Relaxed structures: amorphous SiO2/HfO2 with an oxide layer of 50% Ba and 50% Lu

Each slab has the added oxide between SiO2 below and HfO2 above. Learned potentials melted, quenched and relaxed it. DFT then relaxed only its middle, for up to 12 steps.

A slab (Ba4Hf24Lu4O106Si24), relaxed in r2SCAN:
162
Lattice="10.5 0 0 0 10.5 0 0 0 29" pbc="T T F"
O 0.125 0.099 5.019
O 0.422 7.996 5.076
O 2.744 9.601 5.225
O 8.546 9.056 5.322
O 8.246 1.367 5.443
Si 1.164 9.407 5.484
O 7.656 3.997 5.627
O 8.871 6.288 5.586
Si 9.131 0.048 5.725
Si 9.46 7.758 5.806
O 4.395 0.877 6.175
O 6.388 6.367 6.162
O 4.925 8.612 6.24
Si 7.792 2.586 6.433
Si 7.702 5.45 6.362
Si 3.871 9.848 6.41
O 3.899 6.18 6.883
Si 5.206 7.167 6.923
O 3.931 3.467 6.987
O 6.352 2.299 7.086
O 1.158 9.436 7.096
Si 4.771 2.083 7.218
O 9.624 7.905 7.441
O 9.299 10.493 7.355
O 8.867 2.793 7.644
Si 3.706 4.853 7.818
Si 10.282 9.322 7.902
O 7.91 5.144 7.967
O 3.472 9.816 7.998
O 2.251 5.004 8.517
O 5.641 7.363 8.488
O 4.45 1.598 8.732
O 10.208 4.766 8.677
Si 8.786 3.986 8.755
O 4.729 5.008 9.069
Si 3.775 0.241 9.286
O 0.154 9.524 9.467
O 7.564 0.986 9.628
Si 1.007 5.112 9.56
O 2.305 0.714 9.739
O 10.315 1.555 9.744
Si 5.08 6.456 9.744
Si 0.831 0.348 10.153
O 1.284 6.555 10.247
Si 8.817 1.599 10.337
O 8.616 3.348 10.306
O 3.82 7.207 10.493
O 4.641 10.075 10.451
O 0.569 4.244 10.917
O 6.182 6.07 10.855
O 8.845 5.798 11.012
Lu 6.71 10.125 10.973
O 7.573 8.244 11.157
Si 2.469 6.74 11.354
Si 9.56 4.428 11.534
Si 7.554 6.699 11.522
O 0.92 0.279 11.759
O 8.872 0.844 11.798
O 2.921 5.475 12.2
O 1.872 7.915 12.363
O 5.615 3.159 12.628
Si 10.117 0.252 12.751
O 6.174 0.41 12.828
O 9.377 3.896 12.97
O 9.968 9.142 13.027
O 7.447 6.306 13.077
Ba 3.854 9.545 13.155
Lu 4.647 4.907 13.282
Si 5.878 1.865 13.526
Si 0.803 8.333 13.596
O 10.307 1.118 14.042
O 5.115 7.091 13.977
O 4.4 1.46 14.251
O 0.242 7.024 14.367
Si 6.601 6.619 14.45
O 1.618 9.352 14.544
O 6.949 2.085 14.705
O 3.444 3.954 14.737
Ba 0.677 3.85 14.782
O 6.352 5.149 15.133
O 7.528 7.648 15.269
Si 3.67 2.454 15.359
O 2.234 1.808 15.699
Lu 0.576 0.4 15.906
Lu 7.822 3.602 15.928
Hf 9.451 7.263 15.904
Ba 7.127 10.272 15.924
O 9.232 5.264 16.221
O 9.555 9.248 16.311
O 9.445 2.078 16.396
O 4.735 2.573 16.579
Ba 4.284 5.528 17.242
O 0.077 7.171 17.656
O 5.607 7.688 17.874
O 5.444 0.159 18.051
O 0.21 0.301 18.122
O 7.88 3.699 18.091
O 8.233 7.288 18.083
O 2.889 7.562 18.061
O 2.879 0.177 18.169
O 8.152 0.236 18.23
O 2.862 3.526 18.184
O 0.086 3.766 18.213
Hf 4.067 1.85 18.378
Hf 9.5 5.477 18.42
Hf 9.515 2.022 18.464
Hf 9.533 9.02 18.475
Hf 4.271 9.02 18.57
O 5.834 5.427 19.349
O 5.726 2.186 19.507
Hf 6.771 7.267 19.496
Hf 6.805 0.281 19.71
Hf 1.635 3.819 19.694
O 0.519 5.639 19.717
Hf 1.816 7.203 19.678
O 0.571 8.904 19.748
Hf 1.577 0.254 19.763
O 0.552 2.007 19.889
Hf 6.845 3.833 19.869
O 5.77 9.015 19.996
O 8.21 2.021 20.132
O 2.949 5.515 20.132
O 8.277 5.476 20.091
O 8.254 9.009 20.079
O 3.024 1.902 20.155
O 3.034 9.021 20.184
O 4.748 0.256 21.746
O 4.748 7.255 21.748
O 10.001 0.257 21.757
O 4.749 3.763 21.751
O 10 3.759 21.758
O 10.001 7.254 21.757
O 2.222 0.255 21.944
O 7.473 0.257 21.947
O 2.219 3.759 21.938
O 7.474 3.757 21.948
O 2.218 7.253 21.944
O 7.473 7.257 21.95
Hf 3.338 2.008 22.225
Hf 8.591 2.006 22.238
Hf 3.339 5.507 22.23
Hf 8.591 5.509 22.241
Hf 3.336 9.005 22.227
Hf 8.589 9.007 22.24
Hf 0.756 0.255 23.338
Hf 5.999 0.255 23.332
Hf 0.757 3.756 23.339
Hf 6.002 3.757 23.335
Hf 0.754 7.254 23.342
Hf 5.998 7.256 23.336
O 4.706 2.008 23.7
O 9.96 2.007 23.712
O 4.704 5.515 23.709
O 9.958 5.512 23.718
O 4.705 9.008 23.701
O 9.961 9.008 23.711
O 1.903 2.009 23.755
O 7.147 2.006 23.759
O 1.903 5.502 23.762
O 7.146 5.505 23.763
O 1.904 9.003 23.761
O 7.147 9.007 23.763

A slab (Ba4Hf24Lu4O106Si24), relaxed in r2SCAN:
162
Lattice="10.5 0 0 0 10.5 0 0 0 29" pbc="T T F"
O 7.008 1.477 5.058
O 7.602 4.289 5.09
O 7.91 9.407 5.143
O 3.692 1.853 5.258
O 8.846 6.849 5.316
O 3.615 4.779 5.358
O 2.352 7.379 5.433
O 5.194 10.15 5.462
O 0.074 8.82 5.666
Si 6.789 10.482 5.702
Si 7.038 2.917 5.827
O 2.514 9.981 5.76
Si 9.007 8.393 5.869
Si 3.836 0.393 6.012
Si 3.943 3.288 6.012
Si 7.943 5.652 5.963
Si 2.973 6.073 6.181
Si 1.629 8.667 6.154
O 6.534 6.389 6.275
O 5.534 3.272 6.368
O 1.665 5.462 6.932
O 8.116 2.613 6.993
O 2.869 3.189 7.242
O 4.109 6.675 7.187
O 8.678 5.124 7.327
O 6.96 10.434 7.323
O 0.127 3.354 7.546
O 8.649 8.45 7.467
O 3.984 0.674 7.617
Si 5.672 6.67 7.606
Si 1.584 4.051 7.71
Si 9.042 3.619 7.841
O 1.655 8.47 7.78
Si 7.398 9.168 8.243
O 6.181 8.06 8.302
O 5.913 5.393 8.575
Si 3.632 0.43 9.184
O 1.909 4.646 9.244
Si 1.478 8.703 9.344
O 8.749 3.337 9.389
O 2.231 10.147 9.511
O 7.924 9.533 9.725
O 3.571 1.912 9.918
O 10.478 8.9 9.891
O 4.756 10.111 10.011
Si 5.582 5.243 10.131
O 2.068 7.353 10.063
Si 2.453 5.761 10.284
O 4.094 5.842 10.386
O 5.585 3.676 10.458
Si 9.096 8.985 10.719
O 0.39 2.786 10.871
Si 9.463 3.518 10.87
O 6.731 5.991 10.935
Si 4.572 2.599 11.033
O 9.389 5.177 11.019
O 8.64 7.624 11.441
Si 8.201 6.087 11.649
Si 4.728 10.449 11.648
O 5.454 1.438 11.724
O 2.009 5.38 11.801
O 9.208 10.048 11.973
O 3.201 0.098 12.13
O 8.528 3.008 12.105
O 3.531 3.27 12.082
Lu 1.637 1.716 12.151
O 5.6 9.396 12.463
Si 2.634 4.393 12.987
Ba 3.129 7.867 12.965
O 0.792 8.6 13.066
O 7.876 5.646 13.17
Si 10.283 9.774 13.315
Lu 7.347 10.143 13.484
O 0.438 0.738 13.556
O 1.612 3.325 13.642
Hf 7.878 3.751 13.815
O 3.408 5.334 13.994
O 7.326 1.639 14.227
O 9.14 9.482 14.411
O 4.673 1.219 14.586
O 6.082 3.659 14.944
Si 5.998 2.042 15.103
O 9.079 3.96 15.294
O 6.539 9.421 15.32
O 3.491 8.711 15.403
Hf 4.804 10.113 15.813
Ba 0.52 2.199 15.872
Ba 4.316 5.156 16.377
O 6.058 1.446 16.615
Ba 8.646 8.718 16.691
Lu 8.339 4.869 17.119
O 6.74 6.278 17.201
Lu 2.476 8.564 17.261
O 0.898 9.95 17.442
O 3.927 10.184 17.618
O 2.096 3.504 17.839
O 9.772 6.392 17.896
O 1.955 6.614 18.025
O 9.966 3.642 18.051
O 7.535 3.251 18.183
O 4.373 7.197 18.157
O 4.659 3.32 18.333
Hf 0.951 4.976 18.524
Hf 6.114 1.98 18.594
O 9.133 10.488 18.583
O 6.152 10.4 18.952
Hf 6.176 6.735 19.08
Hf 0.66 10.368 19.339
O 2.363 1.105 19.52
O 7.637 8.144 19.475
O 2.416 8.883 19.546
Hf 3.185 3.022 19.589
O 7.749 5.452 19.606
Hf 4.067 10.208 19.652
Hf 8.918 3.183 19.754
Hf 3.273 6.825 19.796
Hf 9.198 6.845 19.784
O 2.372 4.932 19.998
Hf 7.878 10.213 19.989
O 4.759 1.638 20.237
O 7.524 1.722 20.165
O 10.276 1.681 20.239
O 4.941 5.565 20.178
O 10.241 5.061 20.259
O 4.93 8.436 20.308
O 10.218 8.665 20.251
O 3.692 3.368 21.885
O 8.942 3.358 21.886
O 3.692 6.876 21.889
O 8.942 6.86 21.889
O 3.692 10.374 21.892
O 8.942 10.357 21.891
O 0.971 3.365 22.087
O 6.221 3.365 22.081
O 0.969 6.87 22.088
O 6.221 6.868 22.083
O 0.971 10.367 22.087
O 6.221 10.365 22.084
Hf 5.106 1.615 22.37
Hf 10.357 1.614 22.373
Hf 5.109 5.117 22.367
Hf 10.359 5.114 22.372
Hf 5.105 8.617 22.374
Hf 10.355 8.617 22.376
Hf 2.447 3.367 23.473
Hf 7.694 3.36 23.471
Hf 2.444 6.87 23.475
Hf 7.692 6.86 23.474
Hf 2.442 10.37 23.479
Hf 7.691 10.36 23.476
O 3.74 1.623 23.847
O 8.986 1.608 23.844
O 3.742 5.12 23.839
O 8.991 5.104 23.844
O 3.737 8.621 23.849
O 8.986 8.605 23.85
O 1.296 1.619 23.903
O 6.545 1.613 23.898
O 1.302 5.119 23.898
O 6.548 5.114 23.895
O 1.294 8.622 23.904
O 6.544 8.613 23.902

A slab (Ba4Hf24Lu4O106Si24), relaxed in r2SCAN:
162
Lattice="10.5 0 0 0 10.5 0 0 0 29" pbc="T T F"
O 0.666 5.363 5.041
O 9.705 2.914 5.123
O 2.442 7.147 5.41
O 10.183 0.298 5.55
O 4.953 0.424 5.481
O 7.594 1.298 5.561
O 0.193 8.203 5.647
O 2.316 9.972 5.647
Si 9.18 1.547 5.899
Si 10.303 4.247 5.856
O 4.221 5.457 5.889
Si 0.956 6.766 5.864
O 5.508 2.968 6.016
O 4.506 8.368 6.109
Si 0.749 9.684 6.113
Si 6.073 1.426 6.163
O 6.653 5.391 6.154
Si 3.874 9.891 6.184
O 9.153 5.271 6.315
Si 3.725 6.947 6.346
Si 5.353 4.503 6.533
O 0.578 3.699 7.177
Si 7.882 5.614 7.159
O 9.308 1.839 7.498
O 0.909 6.389 7.463
O 6.154 0.969 7.729
O 0.769 9.697 7.746
O 3.804 10.355 7.748
O 7.91 7.113 7.81
O 3.369 6.848 7.943
O 5.13 4.514 8.155
Si 10.492 2.656 8.273
O 7.689 4.542 8.381
Si 2.011 6.292 8.649
Si 4.909 0.551 8.698
O 1.204 1.643 8.651
Si 1.07 0.074 9.085
Si 6.326 4.673 9.237
O 2.215 4.879 9.426
Si 7.742 7.087 9.444
O 4.356 1.833 9.539
O 9.896 3.306 9.593
O 1.457 7.303 9.758
O 5.442 10.031 9.826
O 6.396 6.195 9.87
O 7.607 8.616 9.923
O 10.164 10.325 9.929
O 9.073 6.527 10.076
O 2.185 10.037 10.135
O 6.18 3.587 10.393
O 7.721 0.578 10.694
Lu 10.281 8.064 10.677
Si 6.753 9.755 10.724
Si 4.86 2.717 10.8
Si 2.347 4.575 11.014
Si 9.246 0.381 11.21
Si 10.089 3.286 11.195
O 3.785 3.871 11.198
O 1.137 3.656 11.519
O 9.847 1.774 11.737
Si 2.625 9.581 11.681
O 9.063 4.344 11.8
O 2.484 5.887 12.004
O 3.932 8.705 11.961
O 5.245 1.9 12.124
O 1.416 8.476 12.184
O 6.513 9.274 12.234
O 9.313 9.59 12.165
O 2.728 0.423 12.572
Ba 5.23 6.32 12.583
O 10.481 6.448 12.551
O 7.908 6.622 12.819
Si 1.527 6.937 12.837
Si 9.1 5.529 12.911
Lu 4.82 9.938 13.642
Si 5.188 2.506 13.704
Lu 8.143 8.566 13.7
O 6.156 3.804 13.85
O 3.655 2.848 14.022
Hf 2.034 1.555 14.348
O 9.048 4.767 14.319
O 2.012 7.133 14.325
O 0.621 0.141 14.449
O 5.668 1.216 14.536
O 0.83 3.075 14.498
O 9.843 8.226 14.9
O 6.335 8.91 14.911
O 3.222 9.603 14.954
Hf 1.334 9.035 15.196
O 5.439 6.15 15.298
Hf 6.927 4.681 15.539
Hf 10.303 4.028 15.873
O 7.867 6.518 15.863
O 2.366 1.373 16.286
O 0.368 5.826 16.307
Hf 6.242 7.667 16.443
Ba 3.116 5.74 16.474
O 8.524 3.929 16.714
Hf 9.548 7.309 16.711
O 5.968 3.905 17.038
O 0.733 8.608 17.08
Ba 5.718 0.924 17.156
O 4.593 8.008 17.501
O 7.841 8.495 17.527
O 0.833 3.474 17.625
Hf 1.956 1.835 18.091
O 7.557 1.949 18.361
O 3.891 2.187 18.396
Hf 7.605 3.896 18.629
O 7.251 6.013 18.626
O 1.043 0.234 18.73
O 9.868 6.886 18.719
O 4.283 5.605 18.853
O 2.022 6.808 18.872
Hf 0.874 8.571 19.13
Lu 0.643 5.074 19.321
Hf 4.072 7.543 19.409
Hf 4.265 3.779 19.494
Hf 7.822 7.664 19.453
Ba 9.286 1.081 19.785
O 9.34 3.94 19.805
O 5.975 8.474 19.893
O 6.134 3.715 20.032
O 2.304 3.767 19.96
O 2.687 8.949 19.969
O 9.475 8.987 19.97
O 0.738 2.317 21.618
O 4.241 2.314 21.613
O 7.74 2.318 21.612
O 0.747 7.567 21.599
O 4.241 7.566 21.61
O 7.74 7.568 21.603
O 0.746 4.842 21.802
O 4.244 4.842 21.803
O 7.744 4.845 21.801
O 0.744 10.097 21.796
O 4.245 10.093 21.809
O 7.742 10.095 21.803
Hf 2.494 3.726 22.096
Hf 5.994 3.728 22.092
Hf 9.493 3.73 22.097
Hf 2.493 8.979 22.088
Hf 5.994 8.98 22.094
Hf 9.493 8.983 22.082
Hf 0.743 1.062 23.198
Hf 4.244 1.065 23.198
Hf 7.744 1.067 23.196
Hf 0.747 6.319 23.186
Hf 4.245 6.313 23.193
Hf 7.745 6.318 23.188
O 2.493 2.359 23.572
O 5.991 2.359 23.567
O 9.487 2.362 23.574
O 2.496 5.168 23.618
O 5.995 5.166 23.616
O 9.495 5.173 23.616
O 2.488 7.611 23.563
O 5.997 7.608 23.566
O 9.495 7.613 23.553
O 2.49 10.416 23.617
O 5.996 10.417 23.624
O 9.496 10.418 23.614

A slab (Ba4Hf24Lu4O106Si24), relaxed in r2SCAN:
162
Lattice="10.5 0 0 0 10.5 0 0 0 30" pbc="T T F"
O 9.567 7.525 5.35
O 6.724 8.22 5.328
O 1.742 6.793 5.805
O 4.538 7.1 5.849
Si 8.147 7.855 6.117
Si 0.199 6.823 6.328
Si 5.357 8.448 6.267
O 7.968 3.675 6.498
O 10.166 5.298 6.577
Si 3.17 6.574 6.578
O 4.016 9.436 6.609
O 6.979 1.038 6.79
O 5.403 3.307 6.778
O 3.407 5.007 6.829
O 8.493 9.266 6.9
O 7.877 6.436 6.962
Si 6.842 2.643 7.126
Si 8.683 5.002 7.184
O 6.141 8.973 7.624
Si 7.304 10.127 7.611
Si 4.506 4.257 7.745
O 0.11 7.643 7.73
O 3.148 7.397 7.982
Si 3.329 9.028 8.057
O 1.824 9.548 8.307
O 6.963 2.756 8.736
O 5.345 5.358 8.658
O 3.683 3.305 8.756
O 8.854 4.557 8.757
Si 0.592 8.653 8.894
O 7.638 0.006 9.138
O 9.391 1.949 9.383
Si 8.359 3.185 9.444
O 4.172 9.455 9.373
O 10.077 9.801 9.377
Si 9.03 0.392 9.881
Si 3.32 2.617 10.145
Si 5.255 5.874 10.209
O 1.018 7.806 10.181
O 1.688 2.33 10.288
O 4.247 1.333 10.385
O 3.967 6.664 10.643
O 6.644 6.642 10.737
Si 4.136 10.262 10.765
O 5.411 4.368 10.884
O 7.993 3.415 10.992
O 9.107 5.767 11.342
O 8.795 0.295 11.494
O 3.268 3.484 11.581
O 2.821 9.9 11.641
Si 1.654 3.113 11.74
Si 6.576 3.71 11.724
O 0.945 4.584 11.684
Lu 2.426 7.7 11.67
O 5.39 9.836 11.722
Si 7.683 6.293 11.916
Si 10.29 5.436 12.388
O 6.33 2.548 12.732
O 7.044 4.999 12.745
O 0.276 6.954 12.884
O 8.106 7.41 13.016
Si 8.64 0.095 13.106
O 1.456 2.253 13.051
Si 5.54 9.99 13.333
O 3.506 6.642 13.378
O 9.681 9.377 13.581
O 7.132 10.167 13.619
Lu 2.396 0.426 13.74
O 9.808 4.659 13.731
Si 9.557 7.768 13.721
O 9.037 1.395 13.935
O 4.526 0.605 13.964
Lu 8.055 3.197 13.994
Ba 4.081 4.324 14.03
O 2.381 8.83 14.053
O 5.109 8.632 14.199
Si 3.626 7.866 14.406
O 6.215 3.172 15.205
O 9.639 7.2 15.234
O 2.23 1.075 15.82
Hf 10.262 5.219 15.816
O 1.764 5.381 15.752
O 8.333 4.378 15.909
O 3.658 7.435 15.966
Si 6.756 4.206 16.344
O 5.912 5.543 16.349
Ba 5.052 1.309 16.567
O 0.154 3.373 17.111
Ba 5.998 7.801 17.114
Hf 2.373 6.546 17.29
Hf 1.565 1.935 17.404
O 10.345 6.002 17.612
O 3.218 2.915 17.71
O 6.641 3.275 17.664
Ba 9.705 8.635 17.804
O 1.642 8.259 17.886
O 3.985 7.312 18.549
O 8.25 10.457 18.71
O 1.67 0.322 18.771
O 4.606 10.205 18.867
Hf 10.156 4.256 18.965
O 1.799 5.355 18.991
O 8.333 5.285 19.061
Hf 2.975 9.068 19.194
O 4.966 4.663 19.338
Hf 6.906 3.834 19.541
O 1.132 2.827 19.567
Hf 3.187 3.831 19.576
O 8.799 2.803 19.665
O 6.769 7.464 19.927
O 6.345 2.048 20.195
Hf 8.261 0.879 20.341
O 10.091 7.534 20.288
Lu 4.873 6.495 20.517
Hf 4.947 0.709 20.635
O 3.434 2.187 20.625
Hf 8.317 6.541 20.647
Hf 1.47 1.145 20.651
Hf 1.29 6.478 20.728
O 2.812 7.754 20.708
O 10.166 0.273 21.004
O 10.24 5.024 21
O 3.023 10.255 21.058
O 3.02 5.106 21.179
O 6.756 5.107 21.178
O 6.641 10.244 21.174
O 1.374 1.03 22.774
O 4.885 1.031 22.771
O 8.379 1.037 22.771
O 1.382 6.28 22.766
O 4.877 6.282 22.768
O 8.378 6.285 22.766
O 1.38 3.75 22.962
O 4.878 3.753 22.959
O 8.379 3.757 22.966
O 1.377 9.003 22.963
O 4.878 9.004 22.968
O 8.377 9.008 22.962
Hf 3.129 4.869 23.249
Hf 6.628 4.871 23.249
Hf 10.13 4.869 23.249
Hf 3.128 10.117 23.254
Hf 6.628 10.123 23.256
Hf 10.127 10.123 23.255
Hf 1.378 2.283 24.357
Hf 4.879 2.285 24.353
Hf 8.378 2.284 24.358
Hf 1.377 7.53 24.352
Hf 4.877 7.532 24.355
Hf 8.377 7.535 24.351
O 3.13 0.988 24.723
O 6.632 0.99 24.731
O 10.126 0.989 24.732
O 3.128 6.236 24.724
O 6.627 6.239 24.723
O 10.13 6.238 24.72
O 3.129 3.43 24.779
O 6.626 3.433 24.778
O 10.129 3.432 24.78
O 3.125 8.678 24.782
O 6.628 8.681 24.781
O 10.126 8.68 24.779

A slab (Ba4Hf24Lu4O106Si24), relaxed in r2SCAN:
162
Lattice="10.5 0 0 0 10.5 0 0 0 30" pbc="T T F"
O 8.241 4.316 5.458
O 5.349 4.508 5.591
O 0.232 5.026 5.578
O 10.277 2.437 5.98
O 2.716 5.594 5.992
O 0.695 7.567 6.048
Si 9.689 3.949 6.164
O 0.072 10.287 6.226
Si 6.854 4.629 6.273
O 8.18 1.117 6.42
Si 1.188 6.043 6.395
O 2.595 9.152 6.407
Si 3.985 4.705 6.517
O 5.634 1.477 6.64
Si 0.996 9.025 6.715
Si 9.772 1.103 6.778
O 3.477 3.138 6.755
O 6.851 6.189 6.783
O 5.046 8.304 7.22
Si 7.044 1.832 7.335
O 6.988 3.467 7.425
Si 4.295 1.884 7.452
Si 3.743 9.258 7.556
Si 5.669 6.847 7.722
O 3.729 0.395 7.77
O 9.613 4.097 7.791
O 4.532 5.652 7.767
O 0.929 5.877 8.006
O 0.747 9.041 8.325
O 9.845 1.242 8.43
O 7.288 1.22 8.831
O 4.702 2.615 8.837
Si 10.188 5.199 8.829
O 3.22 8.6 8.949
O 8.946 6.193 9.114
O 6.398 7.083 9.147
Si 8.713 1.523 9.569
Si 1.789 8.874 9.698
O 0.405 4.372 9.973
Si 7.637 6.54 10.032
O 8.45 3.043 10.103
Si 4.322 2.782 10.388
O 3.159 3.951 10.503
O 1.73 10.247 10.602
O 8.977 0.61 10.839
O 7.187 5.202 10.828
O 1.735 7.571 10.765
O 3.685 1.425 10.994
O 5.797 3.01 10.987
Si 1.593 3.975 10.971
Si 7.288 3.604 11.089
O 7.923 7.584 11.208
O 1.249 2.416 11.336
Si 2.209 1.024 11.573
Lu 8.197 9.549 11.884
O 1.33 5.188 12.061
Si 2.064 6.677 12.142
O 3.574 6.156 12.523
O 7.763 3.404 12.599
O 9.936 9.155 12.825
O 2.117 0.875 13.146
Ba 9.895 1.714 13.443
O 4.559 3.521 13.351
O 1.538 7.581 13.401
O 7.42 0.186 13.465
Ba 7.975 5.982 13.49
Si 3.976 4.996 13.689
Si 0.246 8.438 14.005
Lu 6.516 2.47 14.223
O 5.261 5.81 14.415
O 2.788 4.8 14.768
O 9.878 7.342 14.819
O 8.405 3.05 15.049
O 0.793 9.634 15.013
Si 7.36 10.229 15.09
Ba 2.982 2.191 15.319
O 7.295 8.659 15.423
O 8.909 0.194 15.536
O 6.213 0.77 15.565
O 5.836 3.633 15.882
Si 5.693 5.244 15.901
O 7.229 5.781 16.116
Si 10.347 10.328 16.223
Ba 2.317 6.766 16.398
O 0.459 1.236 16.732
Lu 8.672 7.388 16.694
Lu 8.154 3.914 16.887
O 4.701 5.711 17.049
O 9.753 5.455 17.099
O 10.176 9.003 17.154
O 6.564 3.689 18.634
O 1.208 3.665 18.703
O 1.146 7.102 18.749
O 4.011 0.216 18.822
O 9.184 3.431 18.755
O 6.42 7.255 18.772
O 1.265 0.055 18.891
O 6.477 0.182 18.852
O 9.258 0.198 18.925
O 4.029 3.593 18.869
O 3.882 7.332 18.853
O 9.1 7.299 18.869
Hf 0.127 1.81 19.038
Hf 10.487 5.343 19.027
Hf 5.223 5.462 19.075
Hf 5.294 1.909 19.225
Hf 0.019 8.928 19.235
Hf 5.295 8.973 19.253
Hf 2.601 3.666 20.316
Hf 2.651 0.137 20.361
Hf 7.9 0.204 20.375
Hf 7.899 3.652 20.353
Hf 2.57 7.13 20.367
Hf 7.795 7.18 20.381
O 1.529 1.914 20.527
O 1.496 5.38 20.549
O 6.732 5.402 20.506
O 6.735 1.976 20.623
O 4.025 5.449 20.749
O 9.264 5.361 20.704
O 1.516 8.85 20.656
O 6.73 8.933 20.668
O 4.053 1.887 20.825
O 9.307 1.937 20.804
O 9.249 8.932 20.848
O 4.053 8.975 20.84
O 2.882 0.167 22.485
O 8.132 0.169 22.487
O 2.884 3.673 22.486
O 8.133 3.667 22.486
O 2.883 7.168 22.486
O 8.132 7.17 22.486
O 0.159 0.167 22.683
O 5.412 0.169 22.683
O 0.163 3.668 22.682
O 5.412 3.668 22.684
O 0.161 7.164 22.683
O 5.412 7.17 22.681
Hf 4.3 1.918 22.967
Hf 9.548 1.918 22.968
Hf 4.298 5.419 22.969
Hf 9.548 5.416 22.969
Hf 4.298 8.919 22.968
Hf 9.547 8.915 22.968
Hf 1.634 0.166 24.07
Hf 6.886 0.168 24.073
Hf 1.636 3.667 24.072
Hf 6.885 3.668 24.073
Hf 1.635 7.165 24.072
Hf 6.884 7.168 24.071
O 2.932 1.919 24.438
O 8.182 1.921 24.444
O 2.932 5.421 24.444
O 8.179 5.419 24.441
O 2.933 8.918 24.443
O 8.183 8.918 24.444
O 0.491 1.918 24.495
O 5.74 1.918 24.498
O 0.489 5.416 24.499
O 5.738 5.42 24.496
O 0.491 8.916 24.493
O 5.741 8.92 24.495

A slab (Ba4Hf24Lu4O106Si24), relaxed in r2SCAN:
162
Lattice="10.5 0 0 0 10.5 0 0 0 29" pbc="T T F"
O 6.974 1.133 5.072
O 1.548 0.157 5.296
O 4.211 0.313 5.253
O 9.504 0.503 5.262
O 8.792 3.213 5.262
Si 8.408 1.641 5.661
O 10.424 8.464 5.79
Si 5.689 0.572 5.923
O 9.564 5.928 5.91
Si 2.854 0.858 5.968
O 3.076 2.492 6.043
Si 0.152 10.073 5.956
Si 8.686 4.574 6.207
O 7.142 5.053 6.189
O 6.045 9.573 6.417
Si 9.586 7.378 6.687
O 4.683 4.481 6.806
O 8.088 7.968 6.786
O 5.433 1.809 6.959
Si 4.251 2.934 7.105
O 8.391 1.663 7.295
Si 5.97 5.375 7.252
O 5.741 6.997 7.331
Si 6.633 8.383 7.33
O 2.651 0.529 7.579
O 0.504 2.255 7.634
O 0.215 10.229 7.591
O 9.149 4.119 7.701
Si 9.465 2.589 8.097
Si 1.196 0.878 8.212
O 10.138 7.206 8.22
O 1.734 4.891 8.502
O 3.826 2.789 8.645
O 6.43 4.784 8.688
O 6.766 9.087 8.772
Si 0.886 6.299 8.938
O 2.132 7.291 9.198
Si 2.785 3.96 9.377
O 9.091 2.447 9.652
O 1.103 0.785 9.788
O 3.282 9.647 9.862
O 3.953 4.922 9.965
Si 5.575 5.038 10.083
O 0.017 5.783 10.171
Si 7.473 9.275 10.288
Si 2.557 8.358 10.37
O 1.979 3.079 10.472
O 7.872 0.351 10.594
O 5.898 6.52 10.607
O 8.846 8.486 10.648
Ba 4.605 0.809 10.915
Si 8.781 1.664 11.041
Si 1.296 1.696 11.12
O 6.049 3.93 11.154
O 1.12 8.442 11.188
O 6.176 8.95 11.278
O 3.659 7.684 11.446
O 8.45 4.929 11.565
Si 9.94 5.525 11.62
O 10.266 1.72 11.735
Si 5.291 7.581 11.69
Si 10.082 8.453 11.787
O 7.811 2.437 12.103
O 2.31 1.117 12.19
Si 7.301 4.002 12.237
O 0.536 4.54 12.294
O 9.92 6.923 12.463
O 10.043 9.521 12.935
O 5.495 7.147 13.207
O 6.761 4.465 13.657
Si 0.459 4.052 13.863
Ba 2.077 7.426 13.903
O 1.497 2.878 14.189
O 9.412 4.082 14.265
Lu 1.901 0.756 14.398
O 6.304 10.344 14.406
O 3.11 9.627 14.453
O 4.143 4.525 14.577
O 1.074 5.209 14.874
Hf 5.545 5.936 14.902
Ba 5.918 2.204 14.971
Ba 8.71 9.662 15.096
Hf 9.293 5.844 15.314
O 7.477 6.651 15.432
O 10.431 7.384 15.486
Lu 4.883 9.319 15.505
O 4.167 7.188 15.603
O 0.172 0.76 15.744
O 3.288 1.908 15.724
Hf 2.627 3.937 15.744
O 5.57 5.576 17.113
O 5.101 0.155 17.167
O 1.245 3.356 17.231
O 9.249 5.432 17.214
O 2.266 5.732 17.246
O 3.804 3.709 17.412
Hf 0.285 1.636 17.501
O 8.782 2.411 17.535
O 5.608 8.206 17.483
O 9.03 8.266 17.533
O 2.265 8.381 17.542
O 6.078 2.507 17.708
Lu 7.331 6.86 17.736
Hf 3.858 6.966 17.714
Lu 0.486 7.06 17.676
O 2.126 0.766 17.775
Hf 3.914 1.634 17.8
Si 7.459 1.89 18.34
O 7.458 0.287 18.629
O 0.024 0.197 18.88
Hf 2.143 4.31 18.936
Hf 5.427 4.308 18.878
Hf 5.526 9.547 19.003
Hf 9.252 4.274 19.071
O 7.346 5.215 19.08
Hf 9.077 9.374 19.144
Hf 2.111 9.673 19.084
O 0.41 5.466 19.203
O 3.901 5.564 19.257
O 3.92 0.241 19.408
O 0.314 2.916 19.497
O 3.905 8.227 19.462
O 0.378 8.275 19.529
O 7.284 8.27 19.542
O 7.556 2.799 19.648
O 3.827 2.901 19.574
O 2.107 4.112 21.192
O 5.619 4.11 21.194
O 9.115 4.112 21.195
O 2.111 9.36 21.187
O 5.619 9.36 21.189
O 9.114 9.36 21.188
O 2.11 1.583 21.386
O 5.615 1.582 21.384
O 9.112 1.584 21.389
O 2.113 6.832 21.387
O 5.612 6.83 21.383
O 9.111 6.831 21.387
Hf 0.361 2.699 21.678
Hf 3.862 2.696 21.671
Hf 7.364 2.7 21.676
Hf 0.361 7.946 21.669
Hf 3.863 7.947 21.672
Hf 7.362 7.948 21.669
Hf 2.111 0.107 22.773
Hf 5.614 0.111 22.773
Hf 9.112 0.108 22.775
Hf 2.111 5.36 22.778
Hf 5.612 5.363 22.777
Hf 9.111 5.361 22.78
O 3.859 4.065 23.142
O 0.364 9.311 23.143
O 3.863 9.315 23.142
O 7.365 9.314 23.145
O 0.361 1.254 23.204
O 3.863 1.256 23.196
O 7.362 1.258 23.203
O 0.364 4.064 23.154
O 7.367 4.066 23.153
O 0.36 6.508 23.201
O 3.863 6.508 23.204
O 7.358 6.509 23.201
